Relaxed structures: amorphous SiO2/HfO2 with an oxide layer of 75% B and 25% V

Each slab has the added oxide between SiO2 below and HfO2 above. Learned potentials melted, quenched and relaxed it. DFT then relaxed only its middle, for up to 12 steps.

A slab (B6Hf24O110Si24V2), relaxed in r2SCAN:
166
Lattice="10.5 0 0 0 10.5 0 0 0 29" pbc="T T F"
O 5.676 0.878 5.135
O 5.989 3.707 5.267
O 4.788 8.552 5.351
O 7.83 5.786 5.543
O 5.156 6.067 5.897
Si 5.959 2.256 6.017
Si 6.423 5.077 6.043
O -0.001 6.681 5.99
O 2.629 6.923 6.029
Si 5.198 10.013 5.954
Si 4.192 7.309 6.257
O 2.158 2.069 6.411
O 1.403 4.589 6.407
Si 8.938 6.659 6.397
O 8.448 8.192 6.39
O 8.978 0.225 6.625
O 7.445 2.252 6.64
O 3.774 10.405 6.623
Si 1.363 6.176 6.73
O 10.113 2.678 6.933
O 6.44 9.789 6.975
O 4.737 2.256 7.117
Si 1.163 3.161 7.093
Si 3.377 1.341 7.207
Si 8.837 1.728 7.238
Si 8.029 9.513 7.183
O 6.666 4.734 7.637
O 8.926 6.031 7.908
O 4.245 7.67 7.854
O 1.363 6.406 8.357
O 6.693 7.176 8.478
O 1.645 3.34 8.649
Si 7.486 5.762 8.591
O 2.813 1.052 8.704
O 8.643 1.626 8.845
O 8.263 9.516 8.793
Si 5.213 7.354 9.095
O 0.41 0.806 9.265
Si 9.322 0.291 9.465
Si 1.668 1.855 9.492
Si 0.633 6.147 9.784
O 10.34 4.725 10.026
O 7.713 4.988 9.976
O 4.538 6.199 10.032
O 5.32 8.658 10.103
O 10.033 7.302 10.221
O 1.898 6.207 10.771
Si 8.983 4.593 10.916
O 9.396 0.077 11.04
O 2.116 2.122 11.036
O 7.365 7.457 11.053
Si 3.408 5.828 11.163
O 3.552 4.251 11.409
Si 8.932 7.231 11.443
Si 6.289 8.633 11.399
O 8.744 3.204 11.66
O 7.103 9.966 11.814
Si 3.119 2.864 12.085
O 9.081 5.753 12.057
Si 8.645 9.901 12.293
O 4.449 2.08 12.544
O 9.164 8.392 12.504
O 3.556 6.6 12.584
O 5.483 8.393 12.783
O 2.763 9.527 12.81
O 7.098 1.918 13.237
Si 8.418 2.869 13.234
O 1.002 0.609 13.26
V 3.84 8.175 13.327
B 1.516 9.823 13.303
O 2.28 3.233 13.485
O 9.159 0.114 13.63
B 10.224 1 13.607
Si 5.576 2.306 13.739
O 9.867 2.305 13.768
O 0.8 8.79 13.84
O 5.691 3.939 13.973
O 8.068 4.192 14.094
B 6.801 4.591 14.427
B 2.033 3.213 14.752
O 3.867 8.041 14.896
O 5.093 1.543 15.049
O 6.691 5.726 15.189
V 0.154 8.926 15.496
O 0.46 0.135 15.843
O 1.784 3.245 15.961
O 9.132 8.456 16.02
O 1.292 8.11 16.361
O 7.251 2.509 16.625
O 4.548 3.83 16.586
Si 6.331 6.05 16.704
Hf 5.244 2.008 17.036
B 0.91 0.582 17.076
O 4.73 6.099 17.057
B 4.023 4.901 17.165
O 6.726 7.546 17.206
O 4.541 0.099 17.65
O 0.302 1.663 17.653
O 1.953 10.445 17.713
O 7.049 5.047 17.791
O 2.913 4.977 17.988
O 10.201 7.072 18.12
Hf 8.178 3.235 18.16
O 10.101 4.169 18.162
Hf 8.547 8.392 18.171
Hf 5.168 8.765 18.197
O 10.127 9.649 18.215
O 7.001 9.794 18.158
O 3.41 2.265 18.349
Hf 1.577 3.248 18.403
O 3.284 8.015 18.424
Hf 1.299 8.361 18.452
O 6.245 2.243 18.9
Hf 3.137 0.563 19.356
O 8.682 1.725 19.415
Hf 10.322 0.581 19.644
Hf 10.174 5.685 19.57
O 8.272 7.043 19.642
Hf 6.935 0.565 19.695
Hf 6.673 5.795 19.744
Hf 3.401 6.197 19.67
O 5.276 7.27 19.669
O 1.477 1.784 19.869
O 1.474 6.911 19.868
O 1.407 4.441 20.049
O 4.995 9.989 20.016
O 8.344 4.473 20.067
O 4.912 4.758 20.091
O 1.514 9.709 20.091
O 8.558 9.766 20.151
O 3.229 0.451 21.745
O 6.729 0.455 21.745
O 10.222 0.456 21.746
O 3.23 5.701 21.744
O 6.728 5.704 21.744
O 10.222 5.705 21.744
O 3.234 3.175 21.936
O 6.734 3.178 21.942
O 10.233 3.179 21.942
O 3.235 8.426 21.937
O 6.735 8.428 21.942
O 10.233 8.43 21.942
Hf 1.484 4.292 22.228
Hf 4.984 4.293 22.228
Hf 8.482 4.295 22.231
Hf 1.484 9.542 22.229
Hf 4.985 9.542 22.23
Hf 8.483 9.545 22.233
Hf 3.234 1.706 23.328
Hf 6.734 1.707 23.331
Hf 10.233 1.709 23.331
Hf 3.234 6.955 23.327
Hf 6.734 6.955 23.33
Hf 10.233 6.958 23.33
O 1.481 0.413 23.698
O 4.984 0.412 23.701
O 8.479 0.416 23.706
O 1.481 5.662 23.696
O 4.984 5.661 23.7
O 8.479 5.665 23.703
O 1.486 2.854 23.755
O 4.982 2.854 23.755
O 8.485 2.857 23.757
O 1.486 8.103 23.754
O 4.983 8.103 23.756
O 8.485 8.106 23.757

A slab (B6Hf24O110Si24V2), relaxed in r2SCAN:
166
Lattice="10.5 0 0 0 10.5 0 0 0 29" pbc="T T F"
O 1.223 1.496 5.304
O 0.797 4.043 5.297
O 8.543 4.627 5.273
O 10.306 6.548 5.295
O 5.775 4.204 5.534
O 3.434 2.932 5.589
O 0.224 9.252 5.633
Si 10.056 5 5.778
Si 1.808 2.898 5.913
Si 1.114 0.074 6.086
Si 7.151 4.893 6.097
O 6.842 6.506 6.129
O 2.092 7.518 6.125
O 2.669 10.062 6.139
Si 0.482 7.724 6.178
O 4.549 8.046 6.435
Si 4.738 3.371 6.491
Si 3.081 8.616 6.773
Si 5.918 7.465 7.066
O 5.706 2.26 7.262
O 10.038 4.964 7.409
O 0.391 0.531 7.454
O 7.397 4.171 7.544
O 6.677 8.809 7.548
O 8.363 1.619 7.639
O 1.788 3.089 7.551
O 4.088 4.281 7.688
O 0.072 7.45 7.753
Si 7.131 2.637 8.029
Si 9.507 0.617 8.261
O 2.691 8.867 8.338
Si 2.647 4.184 8.423
O 1.87 5.605 8.413
Si 0.286 5.98 8.434
O 5.611 6.534 8.359
O 8.942 9.605 8.366
Si 7.537 9.067 8.894
O 6.872 2.387 9.597
O 7.685 7.652 9.636
O 9.865 1.212 9.73
O 10.082 5.915 9.841
Si 6.464 6.58 9.781
O 6.804 10.198 9.816
Si 2.609 8.939 9.914
O 2.671 3.741 10.028
O 7.111 5.175 10.206
O 3.678 10.108 10.232
O 1.081 9.198 10.377
Si 6.76 1.117 10.602
O 3.035 7.626 10.732
O 8.978 3.424 10.94
O 5.591 7.18 10.995
Si 9.448 1.891 11.13
O 5.317 1.36 11.316
Si 10.35 6.02 11.422
Si 3.933 0.546 11.493
Si 2.569 4.395 11.545
Si 7.934 4.549 11.454
B 0.448 8.796 11.528
O 8.047 1.153 11.617
O 3.843 5.377 11.614
O 2.543 1.348 11.693
O 1.134 5.118 11.748
Si 4.157 6.953 11.69
O 0.134 7.533 11.832
O 0.245 1.922 12.104
O 8.953 5.622 12.141
B 1.422 1.343 12.495
O 6.819 4.032 12.51
O 0.184 9.753 12.47
O 4.295 10.068 12.766
O 2.709 3.566 12.97
O 4.13 7.473 13.199
B 1.088 9.849 13.519
O 1.534 0.651 13.709
Si 6.408 4.196 14.067
O 1.593 8.77 14.12
V 4.701 0.069 14.377
Si 3.169 4.163 14.444
O 4.816 4.297 14.406
O 4.148 1.587 14.521
O 7.06 5.572 14.626
O 2.556 5.647 14.655
Hf 2.985 7.54 14.839
O 7.041 2.939 14.867
O 6.298 10.492 15.057
O 3.738 9.815 15.599
O 2.626 3.274 15.715
O 9.083 1.065 15.981
Hf 7.155 1.5 16.111
O 4.723 7.482 16.059
Hf 6.432 6.484 16.215
O 0.989 0.929 16.417
Hf 2.927 1.391 16.412
B 10.19 0.76 16.716
O 2.038 7.763 16.664
O 5.034 2.094 16.87
O 7.141 8.203 16.866
Hf 5.083 9.04 17.436
O 0.585 5.56 17.6
O 10.011 8.084 17.678
O 6.736 5.425 17.781
V 0.99 7.22 17.845
O 9.861 0.241 17.992
B 5.628 2.445 18.024
O 7.033 2.461 18.005
O 3.412 5.266 18.027
O 3.712 10.444 17.974
O 6.765 10.387 18.017
O 2.551 2.23 18.328
Hf 1.838 4.166 18.343
Hf 8.399 9 18.312
O 4.777 7.788 18.85
O 10.452 3.105 19.131
O 5.138 2.321 19.308
O 1.817 7.468 19.313
O 7.786 7.674 19.546
Hf 3.5 0.945 19.675
Hf 6.901 1.086 19.75
B 9.243 3.462 19.731
Hf 7.067 5.884 19.66
Hf 3.559 6.326 19.666
Hf 10.346 1.071 19.759
O 8.72 4.699 20.022
O 8.646 10.294 20.108
O 1.639 0.219 20.152
O 8.593 2.327 20.154
O 2.019 4.82 20.166
O 5.248 5.267 20.242
O 5.246 10.457 20.254
O 3.462 1.008 21.854
O 6.967 1.008 21.854
O 10.455 1.012 21.859
O 3.471 6.263 21.859
O 6.966 6.261 21.863
O 10.465 6.264 21.867
O 3.466 3.735 22.044
O 6.965 3.733 22.053
O 10.463 3.737 22.057
O 3.462 8.983 22.053
O 6.965 8.98 22.055
O 10.46 8.983 22.059
Hf 1.716 4.853 22.343
Hf 5.216 4.852 22.341
Hf 8.713 4.853 22.349
Hf 1.711 10.1 22.342
Hf 5.214 10.097 22.336
Hf 8.711 10.1 22.343
Hf 3.464 2.265 23.435
Hf 6.962 2.26 23.44
Hf 10.461 2.265 23.443
Hf 3.464 7.514 23.446
Hf 6.963 7.513 23.449
Hf 10.463 7.516 23.453
O 1.711 0.973 23.81
O 5.214 0.969 23.805
O 8.709 0.97 23.816
O 1.722 6.222 23.818
O 5.214 6.219 23.819
O 8.712 6.221 23.825
O 1.716 3.413 23.865
O 5.21 3.411 23.866
O 8.711 3.412 23.873
O 1.713 8.665 23.873
O 5.213 8.662 23.869
O 8.711 8.664 23.877

A slab (B6Hf24O110Si24V2), relaxed in r2SCAN:
166
Lattice="10.5 0 0 0 10.5 0 0 0 29" pbc="T T F"
O 4.267 8.167 5.201
O 4.216 2.88 5.329
O 5.078 5.465 5.254
O 3.462 0.288 5.444
O 9.48 2.924 5.641
O 1.594 2.156 5.723
O 6.843 3.628 5.693
O 1.657 8.867 5.84
Si 5.203 6.975 5.88
Si 3.172 1.799 6
Si 5.261 3.991 5.954
O 6.788 7.422 5.982
Si 3.259 9.254 5.951
O 10.28 0.239 6.076
O 8.656 5.58 6.163
O 9.494 8.159 6.212
Si 0.085 1.847 6.272
Si 8.335 3.964 6.268
Si 8.275 7.118 6.644
Si 0.212 9.227 6.563
O 4.516 6.729 7.32
O 3.715 9.208 7.521
O 3.427 1.845 7.611
O 4.916 3.97 7.566
O 8.313 3.641 7.848
O 0.013 2.103 7.874
O 0.502 9.185 8.182
O 8.092 7.309 8.264
Si 3.869 7.798 8.319
Si 4.4 2.756 8.54
Si 9.313 2.744 8.742
O 2.362 7.375 8.747
O 5.733 1.923 8.935
Si 0.921 7.963 9.248
O 8.433 1.519 9.315
O 10.493 6.61 9.349
O 5.264 7.894 9.26
Si 6.817 7.283 9.439
O 3.443 3.482 9.625
O 10.131 3.791 9.65
O 6.777 5.703 9.81
Si 7.001 1.911 9.956
Si 10.421 5.249 10.277
O 7.315 3.333 10.64
O 1.467 5.116 10.822
O 1.051 8.538 10.756
O 7.163 7.999 10.896
O 6.667 0.775 11.025
Si 2.722 4.073 10.954
Si 7.505 4.887 11.016
O 4.005 1.085 11.217
O 9.061 5.384 11.218
O 2.088 2.833 11.763
O 3.957 4.702 11.773
O 1.556 0.32 11.908
Si 5.363 0.518 11.904
Si 2.695 1.407 12.143
O 5.21 9.446 12.091
Si 6.121 8.131 12.162
Si 1.024 9.332 12.161
O 4.998 6.984 12.275
O 6.639 5.038 12.377
Si 5.079 5.424 12.664
O 9.997 9.457 12.684
O 8.855 1.09 12.913
O 5.563 1.246 13.338
O 2 8.641 13.308
B 9.199 10.35 13.336
O 6.931 8.146 13.586
O 3.227 1.411 13.676
B 8.993 2.11 13.863
B 4.513 1.627 14.128
O 10.242 2.533 14.089
O 4.755 5.093 14.198
O 7.918 2.624 14.567
O 8.674 9.971 14.565
V 2.206 8.592 15.091
V 7.348 8.998 15.076
O 4.772 2.228 15.311
O 0.745 9.288 15.549
O 1.027 4.559 15.642
B 7.9 3.207 15.816
O 2.128 6.98 15.753
O 6.106 9.935 15.751
Hf 0.489 2.63 15.914
Hf 4.944 4.141 15.868
O 3.407 9.447 15.894
O 2.325 1.959 16.063
O 6.834 3.957 16.212
O 7.915 7.968 16.234
O 10.309 0.725 16.48
Si 1.121 5.881 16.502
O 8.951 3.066 16.709
B 0.373 10.064 16.69
O 10.229 6.637 16.751
B 3.036 2.306 17.138
O 4.44 5.924 17.05
O 3.538 3.592 17.329
Hf 4.855 10.495 17.354
O 6.202 1.42 17.771
O 6.918 6.199 17.812
Si 5.434 6.864 17.884
O 5.527 8.473 17.91
O 0.686 9.432 17.862
O 0.696 2.786 18.002
O 1.658 5.464 18.02
Hf 8.828 7.093 18.021
O 3.333 1.353 18.111
Hf 9.289 2.831 18.788
O 8.499 8.984 18.762
O 8.947 5.124 18.886
Hf 3.527 5.008 19.027
O 5.266 3.804 19.446
O 5.06 6.393 19.426
O 5.074 10.378 19.422
O 10.03 0.96 19.503
O 10.294 7.347 19.588
Hf 5.932 1.776 19.677
Hf 1.439 1.884 19.664
Hf 6.874 5.158 19.674
Hf 6.708 9.024 19.706
Hf 0.11 9.457 19.7
Hf 0.573 5.512 19.809
O 7.614 3.197 20.043
O 2.569 3.575 20.146
O 2.429 6.425 20.143
O 10.463 3.535 20.204
O 7.509 7.07 20.211
O 1.892 10.478 20.176
O 7.423 0.272 20.252
O 1.102 1.784 21.814
O 6.352 1.781 21.815
O 1.102 5.282 21.816
O 6.349 5.283 21.816
O 1.102 8.783 21.814
O 6.352 8.779 21.814
O 3.629 1.783 22.015
O 8.882 1.78 22.014
O 3.63 5.286 22.015
O 8.88 5.277 22.015
O 3.631 8.783 22.013
O 8.88 8.78 22.012
Hf 2.519 0.032 22.299
Hf 7.77 0.031 22.299
Hf 2.519 3.534 22.299
Hf 7.769 3.528 22.3
Hf 2.518 7.035 22.299
Hf 7.769 7.029 22.299
Hf 5.104 1.781 23.402
Hf 10.358 1.778 23.402
Hf 5.104 5.283 23.403
Hf 10.355 5.277 23.402
Hf 5.107 8.781 23.401
Hf 10.355 8.779 23.401
O 1.153 0.03 23.772
O 3.961 0.031 23.826
O 6.402 0.034 23.771
O 9.212 0.029 23.826
O 1.153 3.53 23.772
O 3.959 3.535 23.827
O 6.4 3.53 23.771
O 9.212 3.528 23.827
O 1.153 7.033 23.773
O 3.962 7.035 23.826
O 6.404 7.034 23.774
O 9.213 7.029 23.824

A slab (B6Hf24O110Si24V2), relaxed in r2SCAN:
166
Lattice="10.5 0 0 0 10.5 0 0 0 29" pbc="T T F"
O 6.141 0.869 5.192
O 4.824 8.987 5.313
O 6.362 3.542 5.419
O 5.346 5.989 5.37
O 8.602 1.873 5.479
O 3.577 0.885 5.812
Si 7.016 2.098 5.819
Si 4.957 0.007 5.92
O 10.083 3.88 5.942
O 0.947 1.643 5.953
O 1.465 5.712 6.046
O 9.335 6.486 6.003
Si 5.143 7.518 5.98
Si 9.977 2.309 6.288
Si 5.979 4.816 6.348
Si 10.425 5.354 6.498
O 6.708 7.78 6.46
Si 2.174 0.802 6.633
O 1.809 9.721 6.605
O 3.753 7.246 6.843
Si 7.979 6.825 6.878
O 7.331 5.355 7.067
Si 2.366 6.455 7.197
O 6.782 2.084 7.431
O 5.356 10.391 7.518
O 5.014 4.557 7.629
O 1.222 7.476 7.742
O 9.706 1.882 7.834
Si 1.21 9.049 7.952
O 10.347 5.186 8.114
O 2.41 1.189 8.229
O 8.545 7.534 8.198
O 10.334 9.829 8.227
Si 6.513 0.741 8.289
O 2.702 5.34 8.324
O 7.905 10.429 8.307
Si 9.359 0.531 8.668
Si 4.13 4.897 8.945
O 2.015 9.405 9.323
Si 2.333 0.461 9.674
Si 10.188 4.963 9.722
O 6.085 1.184 9.766
O 4.755 6.114 9.84
Si 8.506 7.391 9.813
O 4.075 3.567 9.857
O 10.08 3.404 10.141
O 8.847 5.817 10.126
O 9.325 0.901 10.226
O 7.052 7.972 10.264
O 3.702 0.347 10.46
O 1.317 1.345 10.585
O 0.939 5.48 10.632
O 9.558 8.224 10.772
Si 10.351 1.984 10.854
Si 5.135 0.776 10.998
Si 4.178 3.482 11.491
Si 4.629 6.219 11.473
Si 6.512 8.551 11.695
O 5.797 10 11.72
O 3.059 6.39 11.828
O 4.856 2.084 11.93
Si 1.916 5.245 11.906
O 2.646 3.776 11.966
O 5.081 4.738 12.01
O 5.445 7.42 12.15
O 10.009 2.05 12.43
Si 9.374 8.461 12.391
O 7.793 8.706 12.658
O 7.763 2.874 12.923
O 10.254 9.713 12.916
O 9.155 4.711 13.045
B 8.926 2.186 13.216
B 7.928 4.185 13.325
O 1.15 5.369 13.307
O 9.804 7.201 13.275
Si 10.165 5.743 13.778
B 0.528 9.858 14.042
O 7.061 4.902 14.087
O 8.979 1.693 14.515
O 1.246 8.803 14.556
O 0.661 0.548 14.682
B 10.281 1.424 15.291
B 6.623 4.554 15.344
O 10.133 5.493 15.395
O 0.43 2.754 15.5
O 8.408 8.277 15.749
O 6.63 3.253 15.751
O 6.266 5.538 16.21
Hf 7.752 1.778 16.319
V 1.698 8.833 16.284
V 10.498 4.109 16.449
O 9.671 0.946 16.551
O 2.402 7.341 16.649
O 2.709 10.171 16.744
O 6.423 0.445 16.76
B 8.058 7.72 16.77
O 9.05 3.615 17.117
O 0.401 9.048 17.319
O 1.23 4.462 17.623
O 7.656 7.199 17.918
Hf 5.892 5.774 18.1
O 4.401 2.008 18.241
O 4.229 4.691 18.163
O 4.491 7.222 18.212
O 1.007 2 18.259
Hf 2.581 6.077 18.347
Hf 2.692 0.818 18.403
O 7.93 1.605 18.433
Hf 10.04 0.574 18.533
O 0.782 6.748 18.59
Hf 5.939 0.646 18.664
O 4.136 10.116 19.156
O 6.473 4.299 19.36
O 9.297 9.408 19.373
O 1.29 10.191 19.368
O 6.457 9.45 19.618
Hf 4.344 3.347 19.743
Hf 0.647 8.258 19.726
Hf 8.075 3.142 19.837
Hf 0.927 3.391 19.783
O 9.652 4.275 19.823
Hf 7.923 8.067 19.847
Hf 4.59 8.338 19.838
O 2.555 4.572 19.959
O 2.707 7.434 20.136
O 6.164 6.951 20.241
O 9.745 1.738 20.259
O 6.093 1.924 20.302
O 2.732 2.001 20.251
O 9.577 7.1 20.404
O 0.912 3.043 21.934
O 4.406 3.046 21.932
O 7.914 3.043 21.931
O 0.911 8.293 21.929
O 4.406 8.295 21.929
O 7.913 8.293 21.926
O 0.915 0.516 22.123
O 4.414 0.52 22.123
O 7.915 0.518 22.125
O 0.916 5.765 22.125
O 4.413 5.769 22.124
O 7.916 5.767 22.118
Hf 2.663 1.637 22.416
Hf 6.165 1.635 22.415
Hf 9.666 1.635 22.416
Hf 2.664 6.886 22.415
Hf 6.166 6.885 22.41
Hf 9.666 6.884 22.411
Hf 0.915 4.299 23.518
Hf 4.414 4.302 23.515
Hf 7.916 4.301 23.511
Hf 0.914 9.548 23.514
Hf 7.915 9.547 23.512
Hf 4.413 9.552 23.513
O 2.665 0.201 23.942
O 6.164 0.199 23.941
O 9.665 0.198 23.943
O 2.663 3.01 23.888
O 6.163 3.01 23.883
O 9.665 3.007 23.887
O 2.667 5.452 23.945
O 6.167 5.451 23.938
O 9.663 5.45 23.941
O 2.662 8.259 23.884
O 6.164 8.259 23.878
O 9.664 8.256 23.881

A slab (B6Hf24O110Si24V2), relaxed in r2SCAN:
166
Lattice="10.5 0 0 0 10.5 0 0 0 29" pbc="T T F"
O 1.266 4.502 5.165
O 9.204 5.132 5.342
O 0.423 7.21 5.274
O 2.024 1.841 5.491
O 6.231 4.824 5.53
O 7.524 7.031 5.599
O 1.295 9.807 5.559
Si 0.225 5.643 5.73
O 9.134 9.117 5.713
O 6.347 9.361 5.68
O 3.734 3.728 5.874
Si 7.704 5.474 5.937
Si 2.143 3.384 5.994
Si 0.193 8.676 5.999
O 3.873 10.435 6.082
Si 2.305 0.413 6.224
Si 7.675 8.526 6.16
Si 4.957 4.532 6.559
Si 5.14 9.681 6.755
O 4.251 5.845 7.197
O 0.579 5.734 7.324
O 1.551 3.405 7.536
O 7.866 5.01 7.485
O 4.654 8.32 7.495
O 0.396 8.59 7.59
O 2.048 0.667 7.808
O 5.615 3.677 7.776
O 7.579 8.41 7.786
O 5.914 10.472 7.957
O 7.849 2.363 8.225
Si 7.139 3.821 8.305
Si 4.088 7.032 8.284
Si 1.022 4.642 8.448
O 2.556 7.418 8.635
Si 7.001 9.549 8.78
Si 1.189 8.236 8.938
O 8.216 10.455 9.264
Si 2.458 0.368 9.352
Si 8.454 1.516 9.485
O 10.269 4.289 9.498
O 2.115 5.115 9.54
O 10.047 1.567 9.632
O 4.008 0.101 9.711
O 4.81 6.709 9.679
O 1.57 9.576 9.724
O 6.925 4.29 9.84
O 0.577 7.241 10.061
O 6.205 9.086 10.091
O 1.993 1.545 10.347
Si 1.592 6.13 10.737
Si 4.962 9.879 10.808
Si 0.495 1.508 10.945
O 7.755 2.072 10.863
Si 7.346 3.626 11.24
Si 10.18 4.24 11.166
Si 4.392 7.097 11.199
O 2.917 6.537 11.539
O 4.145 8.667 11.484
O 8.674 4.417 11.712
O 0.231 2.849 11.78
O 0.624 5.384 11.781
O 0.23 0.211 11.852
O 5.53 0.323 11.961
O 5.632 6.576 12.099
O 6.197 3.697 12.383
O 8.487 10.01 13.038
Si 10.089 10.086 13.187
B 5.99 6.674 13.407
O 0.043 8.534 13.448
Hf 6.773 0.245 13.484
O 3.306 4.877 13.603
O 7.259 6.595 13.846
Si 6.123 3.12 13.907
O 7.304 2.03 14.011
O 4.722 2.257 14.171
O 4.971 6.893 14.348
O 0.076 0.456 14.464
B 0.21 8.142 14.747
V 3.601 5.888 14.761
O 6.305 4.237 15.055
O 6.103 10.005 15.148
B 4.076 1.893 15.332
O 9.328 4.445 15.336
O 2.955 1.094 15.356
O 9.881 7.3 15.41
O 1.275 8.841 15.402
Hf 8.226 6.155 15.5
O 2.17 6.539 15.619
O 1.479 3.818 15.686
Hf 1.248 0.476 16.042
Si 10.432 3.615 16.111
O 3.976 4.891 16.209
O 4.583 2.328 16.548
O 10.224 2.027 16.555
O 3.995 8.389 16.621
O 7.213 7.631 16.68
V 2.386 8.131 16.797
Hf 5.695 4.112 17.006
Hf 6.136 9.394 17
Hf 2.168 4.918 17.234
O 7.488 5.134 17.255
O 1.777 9.511 17.57
O 0.144 4.197 17.716
O 1.755 1.486 18.048
O 7.511 10.496 17.954
O 4.767 0.094 18.105
O 2.055 6.841 18.122
O 5.196 5.673 18.274
Hf 3.754 1.805 18.543
O 3.096 3.856 18.626
Hf 6.969 6.679 18.561
Hf 0.062 2.331 18.662
O 5.516 3.075 18.863
O 5.959 8.366 18.906
B 7.826 0.541 19.178
O 8.729 7.524 19.22
O 9.048 1.224 19.29
B 9.731 8.046 19.731
Hf 5.001 4.68 20
Hf 5.063 9.819 19.994
Hf 2.095 7.371 20.102
O 0.336 8.505 20.12
O 3.491 8.616 20.201
O 6.95 0.398 20.262
O 0.767 3.253 20.287
O 3.782 0.968 20.364
O 6.702 5.722 20.375
O 0.594 5.659 20.471
O 3.407 5.841 20.544
B 1.07 4.429 20.817
O 1.756 4.539 22.123
O 5.259 4.53 22.127
O 8.756 4.534 22.124
O 1.751 9.785 22.123
O 5.257 9.781 22.129
O 8.747 9.784 22.127
O 1.756 1.809 22.325
O 5.256 1.806 22.332
O 8.754 1.809 22.327
O 1.754 7.061 22.309
O 5.253 7.055 22.317
O 8.751 7.059 22.313
Hf 0.003 0.695 22.613
Hf 3.504 0.695 22.619
Hf 7.005 0.692 22.62
Hf 0.003 5.944 22.602
Hf 3.502 5.942 22.607
Hf 7.003 5.94 22.607
Hf 1.756 3.281 23.709
Hf 5.258 3.277 23.714
Hf 8.758 3.28 23.711
Hf 1.752 8.525 23.703
Hf 5.254 8.522 23.707
Hf 8.752 8.523 23.706
O 0.007 2.129 24.14
O 3.505 2.129 24.146
O 7.007 2.127 24.148
O 0.005 4.569 24.075
O 3.503 4.568 24.079
O 7.008 4.567 24.082
O 0.004 7.373 24.129
O 3.501 7.373 24.133
O 7.003 7.371 24.134
O -0.001 9.814 24.078
O 3.499 9.813 24.081
O 7.002 9.811 24.087

A slab (B6Hf24O110Si24V2), relaxed in r2SCAN:
166
Lattice="10.5 0 0 0 10.5 0 0 0 29" pbc="T T F"
O 4.432 2.27 5.18
O 1.666 3.479 5.297
O 6.175 0.134 5.465
O 9.395 3.806 5.524
O 7.003 2.709 5.598
O 8.606 9.774 5.849
Si 5.783 1.675 5.907
Si 3.135 2.977 5.913
O 7.207 5.324 6.14
O 6.801 7.912 6.122
Si 0.353 3.848 6.248
O 0.163 8.031 6.172
Si 7.929 3.869 6.25
Si 7.053 9.508 6.291
O 0.58 0.2 6.405
O 3.737 4.37 6.478
O 2.503 6.864 6.625
Si 10.016 9.482 6.588
O 2.725 1.775 6.918
O 0.433 5.36 6.865
Si 6.63 6.561 7.027
Si 0.928 6.899 7.078
Si 3.577 5.791 7.224
O 5.041 6.431 7.315
Si 1.262 1.297 7.408
O 0.365 2.667 7.395
O 5.627 1.62 7.541
O 8.175 3.65 7.837
O 6.676 9.743 7.864
O 9.646 9.429 8.156
O 7.392 6.573 8.471
Si 6.426 0.661 8.599
O 0.65 7.372 8.633
O 2.892 5.455 8.655
O 1.536 0.612 8.837
O 7.923 1.244 8.862
Si 8.314 2.802 9.185
Si 10.175 8.459 9.35
O 9.779 3.249 9.767
Si 7.852 6.712 10.015
O 5.758 0.727 10.058
O 8.833 8.009 10.127
Si 0.821 0.307 10.291
O 7.146 3.095 10.302
Si 2.785 5.24 10.265
O 8.896 5.541 10.431
O 0.692 9.198 10.378
O 9.758 0.772 10.517
O 1.148 5.149 10.534
Si 10.136 4.542 10.685
O 3.406 3.852 10.889
O 3.715 6.421 10.95
O 6.494 6.769 10.885
Si 6.513 1.785 11.075
O 1.597 0.926 11.595
B 9.071 0.791 11.711
O 7.735 1.017 11.817
Si 5.157 6.437 11.786
O 5.359 2.306 12.04
Si 4.394 3.595 12.182
O 9.982 3.995 12.217
O 5.315 4.914 12.329
O 9.793 0.611 12.865
Si 0.845 1.059 13.039
O 5.148 7.466 13.021
O 9.516 7.499 13.415
O 3.536 3.277 13.511
O 0.884 2.513 13.781
B 0.251 6.988 13.825
V 10.278 3.996 13.938
O 0.473 5.625 13.947
O 1.28 7.861 14.066
O 1.53 0.178 14.223
O 8.736 3.541 14.424
B 8.766 7.659 14.563
O 7.734 8.565 14.731
Hf 5.756 7.693 14.899
Si 3.984 2.897 15.036
Si 1.262 9.199 15.003
O 4.328 1.26 15.182
O 5.325 3.669 15.391
O 6.628 6.111 15.489
O 6.873 0.61 15.604
O 9.183 6.853 15.574
O 10.295 9.428 15.581
O 9.476 1.481 15.742
B 9.112 2.883 15.835
O 2.687 2.998 15.979
O 10.439 3.561 15.954
O 4.138 7.026 15.955
Hf 1.079 1.846 16.084
O 2.406 9.247 16.076
O 5.306 9.26 16.177
Hf 8.548 10.127 16.197
V 5.377 0.619 16.398
O 8.062 3.185 16.728
Hf 6.477 4.585 16.716
B 3.743 6.19 16.977
Si 9.14 7.058 17.186
O 4.594 5.223 17.471
O 8.544 8.538 17.54
Hf 3.665 8.655 17.502
O 5.775 1.919 17.572
O 2.684 6.666 17.668
O 0.145 6.848 17.654
O 1.085 1.003 17.793
O 8.121 5.936 17.783
O 4.291 0.082 17.942
O 8.274 0.44 18.042
Hf 7.727 2.301 18.7
O 5.001 7.578 18.732
O 6.617 4.105 18.827
O 2.265 8.898 18.99
Hf 1.183 7.146 19.292
Hf 4.605 1.535 19.398
O 4.01 3.378 19.406
O 9.118 3.452 19.4
B 6.098 7.639 19.51
Hf 1.169 0.05 19.594
Hf 4.528 5.215 19.612
Hf 8.347 5.178 19.698
O 10.361 8.839 19.651
Hf 8.587 9.697 19.688
O 6.867 8.688 19.769
O 9.83 0.824 20.143
O 6.521 1.355 20.088
O 9.958 6.265 20.146
O 6.407 6.354 20.116
O 2.855 0.982 20.171
O 2.881 6.196 20.163
O 1.196 4.977 21.8
O 4.696 4.979 21.798
O 8.205 4.978 21.8
O 1.198 10.227 21.799
O 4.699 10.231 21.799
O 8.205 10.227 21.8
O 1.197 2.255 21.995
O 4.694 2.258 21.992
O 8.195 2.255 21.997
O 1.194 7.505 21.999
O 4.693 7.506 21.995
O 8.191 7.504 21.998
Hf 2.945 1.143 22.282
Hf 6.444 1.145 22.284
Hf 9.946 1.142 22.283
Hf 2.943 6.394 22.284
Hf 6.442 6.394 22.285
Hf 9.943 6.392 22.285
Hf 1.197 3.728 23.384
Hf 4.694 3.729 23.383
Hf 8.198 3.729 23.384
Hf 1.195 8.979 23.385
Hf 4.694 8.98 23.384
Hf 8.195 8.978 23.384
O 2.947 2.583 23.809
O 6.443 2.584 23.808
O 9.946 2.582 23.806
O 2.944 5.025 23.757
O 6.446 5.023 23.754
O 9.947 5.023 23.759
O 2.945 7.834 23.81
O 6.44 7.832 23.812
O 9.942 7.832 23.809
O 2.944 10.274 23.755
O 6.446 10.274 23.754
O 9.946 10.272 23.757
